Relaxed point defects in MgLi2Nb4O8 (P2/m)

Each is one defect in a periodic cell, named by the atoms that it adds and removes. Nearby atoms may have rearranged, and its site needn't be the most stable one. Unless it was free, the lattice is the bulk crystal's, which may come from another functional.

One Nb vacancy (Li12Mg6Nb23O48, charge +1), loosely relaxed in r2SCAN:
89
Lattice="-10.0376 0 0.0295 -5.0188 8.7523 0.0148 0.085 0 -10.5211" pbc="T T T"
Mg -5.167 0 -10.409
O -0.767 1.455 -9.233
O -5.673 1.611 -9.235
O -10.729 4.34 -9.203
O -5.704 4.414 -9.222
O -10.694 7.144 -9.221
O -5.781 7.295 -9.218
O -8.545 0.003 -9.097
O -3.541 0.001 -9.096
O -8.341 2.812 -9.103
O -3.35 2.971 -9.135
O -8.368 5.783 -9.115
O -13.358 5.943 -9.09
Nb -1.727 0 -7.915
Nb -6.565 2.938 -7.894
Nb -1.64 2.919 -7.911
Nb -11.588 5.823 -7.879
Nb -6.655 5.833 -7.896
Nb -9.204 1.387 -7.784
Nb -4.162 1.557 -7.828
Nb -9.108 4.299 -7.81
Nb -4.086 4.457 -7.827
Nb -9.182 7.202 -7.813
Nb -4.183 7.373 -7.799
O -0.86 1.448 -6.574
O -5.8 4.405 -6.559
O -5.877 7.301 -6.56
O -8.485 0.003 -6.457
O -3.396 -0.001 -6.546
O -5.761 1.6 -6.548
O -8.244 2.831 -6.524
O -3.275 2.96 -6.534
O -10.825 4.349 -6.548
O -8.294 5.794 -6.522
O -13.262 5.921 -6.508
O -10.781 7.16 -6.533
Li -5.056 0.011 -5.315
Li -7.456 1.391 -5.298
Li -12.464 7.357 -5.284
Li 0.033 0 -5.215
Li -2.497 1.453 -5.213
Li -9.98 2.899 -5.185
Li -4.978 2.922 -5.218
Li -12.491 4.405 -5.193
Li -7.471 4.353 -5.203
Li -9.995 5.84 -5.202
Li -4.954 5.859 -5.204
Li -7.519 7.305 -5.2
O -6.663 0.002 -4.005
O -1.659 0.002 -4.008
O -9.146 1.464 -3.959
O -4.118 1.459 -3.967
O -6.658 2.926 -3.994
O -1.643 2.918 -4.015
O -9.134 4.373 -3.967
O -4.116 4.38 -3.983
O -11.677 5.832 -3.981
O -6.663 5.838 -3.998
O -9.136 7.292 -3.951
O -14.166 7.291 -3.945
Nb -10.839 1.459 -2.656
Nb -5.816 1.461 -2.677
Nb -10.83 4.373 -2.657
Nb -5.812 4.381 -2.672
Nb -10.835 7.292 -2.661
Nb -5.821 7.294 -2.671
Nb -8.314 0 -2.607
Nb -3.302 0 -2.592
Nb -8.302 2.916 -2.598
Nb -3.287 2.917 -2.608
Nb -13.321 5.838 -2.585
Nb -8.305 5.836 -2.591
O -6.606 0.002 -1.357
O -1.565 0.002 -1.352
O -4.218 1.459 -1.257
O -11.591 2.919 -1.322
O -6.575 2.924 -1.349
O -11.595 5.832 -1.334
O -6.571 5.839 -1.336
O -4.207 7.301 -1.259
O -9.227 1.456 -1.243
O -9.217 4.367 -1.231
O -4.197 4.39 -1.248
O -9.237 7.297 -1.241
Mg -0.022 0.002 -0.026
Mg -10.006 2.896 0.013
Mg -4.984 2.932 -0.027
Mg -10.006 5.823 -0.012
Mg -4.982 5.86 -0.002

One Nb vacancy (Li12Mg6Nb23O48, charge -1, atomic moments summing to 1.7 μB), loosely relaxed in r2SCAN:
89
Lattice="-10.0376 0 0.0295 -5.0188 8.7523 0.0148 0.085 0 -10.5211" pbc="T T T"
Mg 0.069 0.002 -10.514
Mg -9.936 2.904 -10.482
Mg -4.916 5.852 -10.496
Mg -5.183 0 -10.365
O -10.787 1.462 -9.213
O -5.68 1.584 -9.234
O -10.739 4.354 -9.225
O -5.722 4.401 -9.239
O -10.699 7.169 -9.221
O -5.768 7.293 -9.23
O -8.507 0.001 -9.125
O -3.489 0.001 -9.107
O -8.375 2.871 -9.13
O -3.344 2.955 -9.139
O -8.363 5.802 -9.12
O -3.354 5.884 -9.142
Nb -1.698 0.002 -7.905
Nb -6.624 2.899 -7.885
Nb -1.627 2.925 -7.901
Nb -6.645 5.832 -7.885
Nb -11.644 5.853 -7.871
Nb -9.144 1.403 -7.8
Nb -4.172 1.54 -7.816
Nb -9.13 4.333 -7.807
Nb -4.115 4.42 -7.822
Nb -9.186 7.22 -7.802
Nb -14.163 7.354 -7.786
O -0.836 1.457 -6.553
O -3.353 0 -6.515
O -5.76 1.575 -6.518
O -8.288 2.882 -6.485
O -3.269 2.947 -6.511
O -10.833 4.357 -6.511
O -5.816 4.397 -6.527
O -8.288 5.808 -6.499
O -13.303 5.874 -6.473
O -10.777 7.177 -6.503
O -5.856 7.3 -6.534
O -8.458 0 -6.445
Li -5.082 0.005 -5.385
Li -7.446 1.377 -5.363
Li -12.455 7.375 -5.352
Li 0.036 -0.001 -5.271
Li -2.485 1.453 -5.251
Li -4.986 2.919 -5.262
Li -4.958 5.863 -5.253
Li -9.979 2.899 -5.239
Li -7.472 4.348 -5.244
Li -12.489 4.407 -5.229
Li -10.003 5.84 -5.244
Li -7.506 7.306 -5.237
O -6.664 0.002 -3.999
O -1.656 0.002 -4
O -4.112 1.461 -3.957
O -6.658 2.927 -3.986
O -1.644 2.917 -4.004
O -9.135 4.376 -3.955
O -4.115 4.379 -3.971
O -11.677 5.831 -3.971
O -6.664 5.84 -3.988
O -9.147 1.465 -3.95
O -14.166 7.289 -3.935
O -9.131 7.292 -3.941
Nb -10.838 1.459 -2.653
Nb -5.813 1.46 -2.675
Nb -10.831 4.375 -2.654
Nb -5.811 4.379 -2.669
Nb -10.832 7.294 -2.66
Nb -5.819 7.295 -2.667
Nb -8.315 0.001 -2.605
Nb -3.301 0.001 -2.587
Nb -8.303 2.916 -2.595
Nb -3.289 2.918 -2.604
Nb -13.323 5.837 -2.581
Nb -8.308 5.836 -2.588
O -6.601 0.002 -1.356
O -1.559 0.002 -1.347
O -4.217 1.464 -1.258
O -11.591 2.919 -1.323
O -6.573 2.921 -1.346
O -11.593 5.835 -1.332
O -6.573 5.837 -1.337
O -4.209 7.297 -1.258
O -9.229 1.46 -1.243
O -9.221 4.371 -1.232
O -4.202 4.385 -1.247
O -9.236 7.293 -1.242
Mg -4.99 2.927 0.012
Mg -10.01 5.829 0.026

One Nb vacancy (Li12Mg6Nb23O48, charge -3, atomic moments summing to 1.7 μB), loosely relaxed in r2SCAN:
89
Lattice="-10.0376 0 0.0295 -5.0188 8.7523 0.0148 0.085 0 -10.5211" pbc="T T T"
Mg 0.081 0.001 -10.483
Mg -9.941 2.907 -10.456
Mg -4.908 2.928 -10.48
Mg -9.929 5.829 -10.464
Mg -4.924 5.848 -10.472
Mg -5.218 0.003 -10.318
O -5.693 1.583 -9.264
O -5.73 4.4 -9.255
O -5.758 7.289 -9.251
O -10.782 1.466 -9.233
O -10.747 4.353 -9.247
O -3.368 5.841 -9.162
O -10.715 7.178 -9.249
O -8.468 0.008 -9.14
O -8.386 2.903 -9.138
O -3.356 2.94 -9.144
O -8.372 5.813 -9.127
O -8.457 8.751 -9.119
Nb -1.668 0.003 -7.9
Nb -6.653 2.879 -7.874
Nb -1.638 2.928 -7.894
Nb -6.653 5.837 -7.879
Nb -11.688 5.878 -7.859
Nb -9.121 1.406 -7.805
Nb -4.179 1.483 -7.812
Nb -9.149 4.36 -7.802
Nb -4.129 4.399 -7.816
Nb -14.116 7.328 -7.795
Nb -9.207 7.268 -7.797
O -3.316 -0.001 -6.491
O -0.833 1.459 -6.524
O -5.755 1.579 -6.457
O -8.309 2.911 -6.462
O -3.277 2.934 -6.486
O -10.841 4.352 -6.475
O -5.824 4.402 -6.497
O -8.295 5.818 -6.474
O -3.295 5.836 -6.47
O -5.849 7.299 -6.506
O -8.424 0.005 -6.438
O -10.774 7.186 -6.444
Li -5.114 0.006 -5.449
Li -7.426 1.364 -5.428
Li -12.441 7.389 -5.42
Li -2.49 1.452 -5.291
Li -9.982 2.895 -5.287
Li -4.985 2.928 -5.298
Li -12.492 4.399 -5.265
Li -7.475 4.354 -5.283
Li -10.005 5.833 -5.285
Li -4.965 5.867 -5.3
Li -7.508 7.306 -5.277
Li -4.976 8.75 -5.31
O -6.661 0.003 -3.987
O -1.653 0.003 -3.987
O -6.66 2.932 -3.976
O -1.642 2.918 -3.992
O -4.114 4.377 -3.96
O -11.678 5.827 -3.961
O -6.662 5.839 -3.977
O -9.147 1.466 -3.939
O -4.104 1.462 -3.943
O -9.132 4.378 -3.945
O -14.166 7.29 -3.924
O -9.123 7.292 -3.928
Nb -5.811 1.463 -2.674
Nb -10.83 4.376 -2.651
Nb -5.813 4.378 -2.666
Nb -10.829 7.29 -2.659
Nb -5.819 7.293 -2.663
Nb -8.312 0.002 -2.602
Nb -3.296 -0.001 -2.58
Nb -10.836 1.46 -2.649
Nb -8.301 2.918 -2.593
Nb -3.285 2.918 -2.598
Nb -13.32 5.836 -2.578
Nb -8.306 5.835 -2.584
O -6.593 0.002 -1.355
O -1.55 0.003 -1.343
O -4.213 1.47 -1.264
O -11.588 2.92 -1.319
O -6.572 2.922 -1.345
O -11.591 5.835 -1.331
O -6.571 5.836 -1.333
O -4.206 7.295 -1.258
O -9.225 1.463 -1.242
O -9.221 4.373 -1.234
O -4.203 4.384 -1.249
O -9.232 7.287 -1.248

One Nb vacancy (Li12Mg6Nb23O48, charge -5), loosely relaxed in r2SCAN:
89
Lattice="-10.0376 0 0.0295 -5.0188 8.7523 0.0148 0.085 0 -10.5211" pbc="T T T"
Mg 0.076 0 -10.465
Mg -4.905 2.928 -10.458
Mg -4.922 5.847 -10.452
Mg -9.941 2.906 -10.439
Mg -9.927 5.828 -10.443
Mg -5.271 0.002 -10.259
O -10.776 1.467 -9.253
O -5.721 1.588 -9.282
O -10.747 4.348 -9.265
O -5.729 4.403 -9.279
O -10.742 7.169 -9.271
O -5.758 7.286 -9.263
O -8.453 0.002 -9.182
O -3.392 0.002 -9.169
O -3.35 2.94 -9.163
O -8.369 5.81 -9.152
O -3.372 5.829 -9.162
O -8.391 2.924 -9.148
Nb -1.658 0.004 -7.898
Nb -6.671 2.871 -7.864
Nb -1.642 2.923 -7.889
Nb -6.662 5.832 -7.873
Nb -11.688 5.888 -7.851
Nb -9.09 1.425 -7.812
Nb -4.178 1.441 -7.811
Nb -9.156 4.377 -7.8
Nb -4.138 4.379 -7.814
Nb -14.105 7.332 -7.798
Nb -9.197 7.314 -7.798
O -3.281 0.004 -6.465
O -0.825 1.461 -6.501
O -3.273 2.936 -6.458
O -5.82 4.41 -6.46
O -3.308 5.825 -6.457
O -5.844 7.297 -6.492
O -8.42 0.002 -6.4
O -5.771 1.579 -6.424
O -8.327 2.932 -6.441
O -10.838 4.346 -6.447
O -8.292 5.819 -6.44
O -10.79 7.186 -6.41
Li -5.141 0.005 -5.522
Li -7.417 1.35 -5.479
Li -12.434 7.406 -5.465
Li -2.487 1.454 -5.319
Li -9.984 2.89 -5.313
Li -4.983 2.925 -5.33
Li -12.491 4.399 -5.292
Li -7.472 4.356 -5.304
Li -10.007 5.837 -5.315
Li -4.964 5.867 -5.328
Li -7.508 7.302 -5.303
Li -4.977 8.747 -5.341
O -6.662 0.002 -3.978
O -1.654 0.002 -3.978
O -11.677 2.918 -3.955
O -6.659 2.937 -3.967
O -4.111 4.378 -3.956
O -11.678 5.821 -3.953
O -6.66 5.84 -3.969
O -9.147 1.468 -3.93
O -4.099 1.464 -3.934
O -9.13 4.376 -3.935
O -14.169 7.286 -3.916
O -9.122 7.29 -3.918
Nb -5.811 1.464 -2.672
Nb -5.807 4.377 -2.663
Nb -10.831 7.289 -2.656
Nb -5.819 7.295 -2.658
Nb -8.314 0 -2.598
Nb -10.835 1.458 -2.644
Nb -8.301 2.917 -2.589
Nb -3.286 2.921 -2.597
Nb -10.827 4.375 -2.647
Nb -13.322 5.832 -2.575
Nb -8.305 5.835 -2.58
Nb -8.318 8.751 -2.561
O -6.59 0.004 -1.353
O -1.55 0.002 -1.339
O -4.211 1.478 -1.27
O -11.587 2.919 -1.317
O -6.57 2.923 -1.344
O -11.591 5.831 -1.328
O -6.567 5.835 -1.331
O -9.231 7.279 -1.253
O -4.209 7.29 -1.254
O -9.227 1.466 -1.239
O -9.219 4.371 -1.233
O -4.202 4.383 -1.246

One Nb vacancy (Li12Mg6Nb23O48, charge -2, atomic moments summing to 0.9 μB), loosely relaxed in r2SCAN:
89
Lattice="-10.0376 0 0.0295 -5.0188 8.7523 0.0148 0.085 0 -10.5211" pbc="T T T"
Mg 0.072 -0.001 -10.503
Mg -9.937 2.907 -10.469
Mg -4.904 2.926 -10.498
Mg -9.928 5.829 -10.481
Mg -4.919 5.85 -10.484
Mg -5.2 0.002 -10.339
O -5.693 1.587 -9.258
O -10.781 1.462 -9.223
O -10.744 4.351 -9.231
O -5.726 4.4 -9.243
O -10.716 7.174 -9.239
O -5.762 7.288 -9.239
O -8.492 0.003 -9.131
O -3.436 0 -9.139
O -8.377 2.885 -9.131
O -3.354 2.943 -9.142
O -8.373 5.813 -9.129
O -3.358 5.869 -9.146
Nb -1.679 0.004 -7.903
Nb -6.627 2.888 -7.879
Nb -1.641 2.916 -7.898
Nb -6.663 5.83 -7.882
Nb -11.644 5.866 -7.864
Nb -9.137 1.406 -7.802
Nb -4.176 1.479 -7.817
Nb -9.135 4.354 -7.806
Nb -4.121 4.404 -7.819
Nb -14.155 7.348 -7.787
Nb -9.198 7.274 -7.802
O -3.32 0 -6.494
O -0.831 1.458 -6.536
O -5.765 1.585 -6.477
O -8.295 2.896 -6.475
O -3.277 2.936 -6.497
O -10.837 4.352 -6.496
O -5.82 4.398 -6.514
O -8.296 5.817 -6.482
O -13.314 5.859 -6.461
O -10.787 7.181 -6.471
O -5.852 7.295 -6.519
O -8.445 0.004 -6.441
Li -5.11 0.005 -5.428
Li -7.433 1.368 -5.396
Li -12.446 7.386 -5.386
Li -2.491 1.453 -5.274
Li -9.979 2.897 -5.267
Li -4.983 2.924 -5.28
Li -12.49 4.402 -5.25
Li -7.474 4.354 -5.265
Li -10.006 5.834 -5.269
Li -4.96 5.866 -5.28
Li -7.51 7.305 -5.259
Li -4.986 8.749 -5.281
O -6.662 0.004 -3.993
O -1.655 0.003 -3.989
O -6.659 2.932 -3.978
O -1.642 2.919 -3.996
O -4.114 4.379 -3.964
O -11.678 5.827 -3.964
O -6.661 5.84 -3.981
O -9.148 1.465 -3.943
O -4.107 1.464 -3.947
O -9.132 4.375 -3.948
O -14.167 7.29 -3.926
O -9.127 7.29 -3.932
Nb -5.812 1.462 -2.674
Nb -10.829 4.375 -2.652
Nb -5.812 4.38 -2.667
Nb -10.83 7.292 -2.66
Nb -5.819 7.294 -2.664
Nb -8.314 0.002 -2.603
Nb -10.836 1.459 -2.65
Nb -8.302 2.915 -2.593
Nb -3.285 2.919 -2.6
Nb -13.32 5.838 -2.579
Nb -8.305 5.834 -2.585
Nb -8.321 8.751 -2.568
O -6.596 0.002 -1.356
O -1.556 0.002 -1.347
O -4.215 1.468 -1.263
O -11.588 2.92 -1.319
O -6.572 2.922 -1.346
O -11.592 5.834 -1.332
O -6.57 5.837 -1.333
O -4.207 7.297 -1.257
O -9.227 1.46 -1.24
O -9.22 4.371 -1.232
O -4.202 4.386 -1.247
O -9.235 7.289 -1.246

One Nb vacancy (Li12Mg6Nb23O48, charge -4, atomic moments summing to 0.9 μB), loosely relaxed in r2SCAN:
89
Lattice="-10.0376 0 0.0295 -5.0188 8.7523 0.0148 0.085 0 -10.5211" pbc="T T T"
Mg 0.079 0.001 -10.471
Mg -4.906 2.923 -10.464
Mg -9.926 5.832 -10.451
Mg -4.923 5.846 -10.46
Mg -9.943 2.91 -10.445
Mg -5.261 0 -10.276
O -5.715 1.582 -9.264
O -10.748 4.355 -9.254
O -5.73 4.401 -9.264
O -5.755 7.287 -9.255
O -8.46 0 -9.158
O -3.401 0.001 -9.16
O -10.775 1.469 -9.241
O -3.352 2.937 -9.155
O -3.369 5.839 -9.158
O -10.735 7.171 -9.249
O -8.391 2.92 -9.145
O -8.37 5.818 -9.143
Nb -1.663 0.004 -7.899
Nb -6.665 2.87 -7.868
Nb -1.641 2.927 -7.891
Nb -6.662 5.831 -7.876
Nb -11.68 5.879 -7.854
Nb -9.097 1.422 -7.809
Nb -4.179 1.449 -7.81
Nb -9.151 4.374 -7.801
Nb -4.132 4.384 -7.815
Nb -14.116 7.339 -7.794
Nb -9.19 7.307 -7.797
O -3.289 0.001 -6.47
O -0.825 1.464 -6.513
O -5.774 1.572 -6.451
O -3.274 2.933 -6.469
O -10.839 4.351 -6.461
O -5.822 4.405 -6.479
O -8.293 5.822 -6.453
O -3.299 5.834 -6.466
O -5.844 7.296 -6.498
O -8.322 2.926 -6.449
O -10.793 7.183 -6.438
O -13.445 8.751 -6.403
Li -5.147 0 -5.514
Li -7.421 1.351 -5.468
Li -12.435 7.404 -5.451
Li -2.49 1.453 -5.309
Li -9.983 2.892 -5.304
Li -4.986 2.92 -5.324
Li -12.491 4.4 -5.282
Li -7.472 4.356 -5.298
Li -10.008 5.838 -5.308
Li -4.962 5.864 -5.32
Li -7.51 7.302 -5.292
Li -4.98 8.75 -5.329
O -6.662 0.003 -3.983
O -1.652 0.002 -3.979
O -6.658 2.935 -3.969
O -1.641 2.918 -3.984
O -4.112 4.378 -3.954
O -11.677 5.824 -3.954
O -6.66 5.84 -3.969
O -9.149 1.467 -3.932
O -4.1 1.464 -3.934
O -9.131 4.377 -3.937
O -14.168 7.288 -3.916
O -9.12 7.289 -3.92
Nb -5.809 1.464 -2.674
Nb -5.807 4.378 -2.663
Nb -10.828 7.29 -2.658
Nb -5.817 7.294 -2.659
Nb -8.314 0.002 -2.601
Nb -3.297 -0.001 -2.576
Nb -10.834 1.457 -2.645
Nb -8.301 2.917 -2.59
Nb -3.286 2.92 -2.596
Nb -10.827 4.377 -2.648
Nb -13.321 5.835 -2.576
Nb -8.305 5.834 -2.581
O -6.592 0.002 -1.355
O -1.549 0.002 -1.339
O -4.212 1.475 -1.268
O -11.586 2.92 -1.318
O -6.57 2.921 -1.344
O -11.59 5.835 -1.329
O -6.568 5.835 -1.332
O -9.231 7.282 -1.252
O -4.206 7.294 -1.256
O -9.225 1.464 -1.239
O -9.22 4.372 -1.233
O -4.201 4.384 -1.247

One O vacancy (Li12Mg6Nb24O47, charge -2), loosely relaxed in r2SCAN:
89
Lattice="-10.0376 0 0.0295 -5.0188 8.7523 0.0148 0.085 0 -10.5211" pbc="T T T"
Mg -4.913 0.008 -10.485
Mg -9.951 2.925 -10.469
Mg -4.939 2.926 -10.486
Mg -9.975 5.846 -10.464
Mg -4.941 5.832 -10.486
Mg -4.943 8.739 -10.447
O -10.735 1.48 -9.254
O -5.739 1.479 -9.278
O -5.757 4.373 -9.261
O -10.771 7.322 -9.266
O -5.751 7.256 -9.273
O -3.381 2.921 -9.166
O -8.389 2.951 -9.161
O -10.787 4.391 -9.245
O -3.403 5.819 -9.166
O -8.41 5.843 -9.149
O -8.368 8.747 -9.144
Nb -6.702 0.046 -7.932
Nb -6.677 2.935 -7.88
Nb -1.648 2.916 -7.897
Nb -6.681 5.831 -7.878
Nb -11.74 5.863 -7.86
Nb -6.61 8.732 -7.873
Nb -9.097 1.467 -7.83
Nb -4.124 1.454 -7.828
Nb -9.183 4.397 -7.807
Nb -4.153 4.366 -7.812
Nb -9.171 7.308 -7.809
Nb -4.138 7.276 -7.802
O -8.304 0.005 -6.478
O -0.824 1.439 -6.515
O -5.83 1.466 -6.496
O -8.322 2.945 -6.453
O -3.298 2.9 -6.481
O -10.874 4.374 -6.49
O -5.845 4.377 -6.49
O -8.337 5.838 -6.468
O -10.879 7.281 -6.483
O -5.872 7.284 -6.469
O -8.316 8.741 -6.471
O -3.298 5.782 -6.443
Li -9.992 0.004 -5.279
Li -2.462 1.443 -5.29
Li -7.484 1.456 -5.275
Li -10 2.904 -5.282
Li -4.984 2.91 -5.28
Li -7.495 4.376 -5.266
Li -2.471 4.371 -5.283
Li -10.019 5.839 -5.273
Li -4.98 5.842 -5.287
Li -12.503 7.294 -5.266
Li -7.493 7.297 -5.269
Li -10.016 8.749 -5.286
O -6.656 0.005 -3.984
O -1.641 0.003 -3.991
O -4.111 1.459 -3.961
O -11.676 2.917 -3.967
O -6.658 2.922 -3.983
O -4.113 4.371 -3.959
O -11.676 5.835 -3.964
O -6.662 5.837 -3.98
O -9.131 1.459 -3.945
O -9.133 4.378 -3.946
O -14.15 7.295 -3.929
O -9.132 7.295 -3.946
Nb -5.811 1.461 -2.668
Nb -10.827 4.373 -2.653
Nb -5.81 4.375 -2.669
Nb -10.829 7.294 -2.653
Nb -5.81 7.292 -2.664
Nb -8.302 0.001 -2.587
Nb -3.285 0 -2.602
Nb -10.826 1.456 -2.647
Nb -8.302 2.916 -2.587
Nb -3.282 2.915 -2.602
Nb -13.323 5.832 -2.573
Nb -8.306 5.834 -2.587
O -1.551 -0.001 -1.351
O -6.568 0.003 -1.337
O -4.202 1.462 -1.252
O -11.589 2.919 -1.324
O -6.571 2.92 -1.34
O -4.204 4.375 -1.254
O -11.593 5.835 -1.327
O -6.573 5.833 -1.343
O -9.217 1.457 -1.228
O -9.224 4.381 -1.236
O -9.223 7.296 -1.237
O -4.201 7.297 -1.242

One interstitial Nb atom (Li12Mg6Nb25O48, charge +1), loosely relaxed in r2SCAN:
91
Lattice="-10.0376 0 0.0295 -5.0188 8.7523 0.0148 0.085 0 -10.5211" pbc="T T T"
Mg -5.193 0.032 -10.469
Mg -4.948 2.918 -10.461
Mg -10.191 5.794 -10.451
Mg -4.687 5.818 -10.477
Mg -9.961 2.928 -10.445
Nb -7.342 7.292 -10.167
O -5.34 7.448 -9.517
O -8.577 8.721 -9.257
O -10.711 1.451 -9.213
O -5.775 1.467 -9.178
O -10.796 4.349 -9.177
O -5.742 4.358 -9.217
O -8.51 5.817 -9.198
O -10.837 7.273 -9.166
O -8.393 2.904 -9.089
O -3.372 2.904 -9.126
O -3.29 5.802 -9.099
O -8.262 0.036 -9.049
Nb -6.64 8.663 -8.046
Nb -1.642 2.884 -7.859
Nb -6.747 5.788 -7.878
Nb -4.122 1.45 -7.803
Nb -6.66 2.908 -7.835
Nb -9.186 4.342 -7.765
Nb -4.134 4.367 -7.792
Nb -11.695 5.812 -7.784
Nb -14.144 7.29 -7.769
Nb -9.219 7.272 -7.75
Nb -11.672 8.748 -7.764
Nb -9.148 1.454 -7.74
O -5.883 7.264 -6.588
O -5.799 1.459 -6.468
O -3.289 2.887 -6.479
O -5.801 4.337 -6.48
O -10.856 4.356 -6.453
O -3.31 5.812 -6.45
O -8.271 8.73 -6.522
O -10.805 1.542 -6.428
O -8.3 2.929 -6.437
O -8.359 5.824 -6.443
O -10.86 7.28 -6.416
O -13.333 8.746 -6.399
Li -0.01 0.034 -5.317
Li -2.424 1.435 -5.289
Li -5.003 5.814 -5.278
Li -7.489 7.304 -5.261
Li -4.956 0.009 -5.227
Li -7.49 1.474 -5.222
Li -10.008 2.901 -5.221
Li -4.976 2.928 -5.243
Li -2.477 4.347 -5.243
Li -7.472 4.387 -5.237
Li -9.998 5.821 -5.206
Li -12.527 7.285 -5.218
O -6.65 0.013 -3.987
O -6.668 2.949 -3.951
O -1.659 2.904 -3.955
O -11.676 5.831 -3.964
O -14.184 7.293 -3.951
O -1.664 0.003 -3.946
O -9.161 1.485 -3.928
O -4.122 1.458 -3.927
O -9.145 4.392 -3.912
O -4.142 4.364 -3.937
O -6.678 5.849 -3.933
O -9.135 7.301 -3.906
Nb -5.83 1.476 -2.659
Nb -5.801 7.302 -2.65
Nb -8.31 0.01 -2.646
Nb -3.312 0.015 -2.57
Nb -10.844 1.463 -2.612
Nb -8.315 2.938 -2.574
Nb -3.298 2.913 -2.575
Nb -10.848 4.366 -2.638
Nb -5.824 4.387 -2.623
Nb -13.33 5.834 -2.61
Nb -8.328 5.832 -2.557
Nb -10.85 7.297 -2.649
O -6.642 0.004 -1.361
O -9.188 1.497 -1.253
O -11.604 2.921 -1.297
O -6.59 2.924 -1.318
O -11.648 5.843 -1.341
O -14.165 7.304 -1.288
O -4.25 1.457 -1.224
O -9.26 4.393 -1.205
O -4.191 4.376 -1.245
O -6.56 5.892 -1.209
O -6.574 8.709 -1.216
O -9.261 7.299 -1.134
Mg -9.647 0.097 0.019

One interstitial Nb atom (Li12Mg6Nb25O48, charge +3, atomic moments summing to 1.8 μB), loosely relaxed in r2SCAN:
91
Lattice="-10.0376 0 0.0295 -5.0188 8.7523 0.0148 0.085 0 -10.5211" pbc="T T T"
Mg -9.687 0.031 -10.481
Mg -5.171 0.033 -10.502
Mg -9.942 2.902 -10.485
Mg -4.924 2.903 -10.5
Mg -10.193 5.772 -10.488
Mg -4.672 5.775 -10.495
Nb -7.431 7.279 -10.485
O -5.602 7.28 -9.299
O -10.707 1.428 -9.214
O -5.738 1.458 -9.209
O -10.759 4.348 -9.195
O -5.688 4.379 -9.229
O -8.398 5.829 -9.241
O -10.771 7.279 -9.186
O -8.396 8.727 -9.239
O -8.363 2.9 -9.122
O -3.344 2.906 -9.138
O -3.289 5.825 -9.096
O -13.326 8.736 -9.066
Nb -6.631 2.911 -7.875
Nb -1.613 2.898 -7.89
Nb -6.61 5.812 -7.879
Nb -6.609 8.75 -7.876
Nb -9.113 1.455 -7.783
Nb -4.101 1.451 -7.829
Nb -9.121 4.358 -7.814
Nb -4.095 4.355 -7.798
Nb -11.647 5.816 -7.816
Nb -14.117 7.281 -7.753
Nb -9.136 7.28 -7.799
Nb -11.646 8.745 -7.815
O -0.782 1.443 -6.536
O -5.784 1.458 -6.518
O -8.275 2.922 -6.49
O -3.259 2.884 -6.504
O -10.804 4.351 -6.503
O -5.802 4.365 -6.52
O -8.264 5.824 -6.511
O -10.801 7.28 -6.482
O -5.808 7.279 -6.528
O -8.265 8.733 -6.51
O -13.299 5.815 -6.445
O -13.297 8.743 -6.445
Li -2.457 1.437 -5.245
Li -7.475 1.464 -5.231
Li -9.988 2.904 -5.222
Li -4.967 2.907 -5.242
Li -2.458 4.345 -5.246
Li -7.469 4.365 -5.236
Li -9.981 5.812 -5.223
Li -4.976 5.806 -5.239
Li -12.494 7.282 -5.215
Li -7.474 7.276 -5.233
Li -15.008 8.75 -5.205
Li -9.975 8.744 -5.223
O -4.129 1.44 -3.958
O -6.673 2.921 -3.974
O -1.655 2.884 -3.988
O -4.148 4.348 -3.96
O -11.691 5.815 -3.987
O -6.684 5.824 -3.956
O -4.149 7.278 -3.98
O -11.69 8.742 -3.988
O -6.684 8.735 -3.955
O -9.165 1.455 -3.945
O -9.15 4.362 -3.943
O -9.145 7.278 -3.94
Nb -0.81 1.447 -2.663
Nb -5.836 1.45 -2.68
Nb -10.854 4.35 -2.664
Nb -10.869 7.277 -2.679
Nb -5.815 7.278 -2.666
Nb -8.32 2.908 -2.588
Nb -3.301 2.894 -2.603
Nb -5.83 4.356 -2.649
Nb -13.343 5.813 -2.617
Nb -8.342 5.807 -2.59
Nb -13.341 8.741 -2.616
Nb -8.341 8.746 -2.589
O -11.661 5.822 -1.367
O -11.659 8.733 -1.365
O -4.242 1.426 -1.25
O -9.21 1.457 -1.252
O -11.607 2.905 -1.326
O -6.587 2.9 -1.341
O -4.194 4.348 -1.268
O -4.18 7.279 -1.276
O -9.261 4.378 -1.235
O -6.562 5.834 -1.227
O -9.336 7.277 -1.169
O -6.559 8.725 -1.225
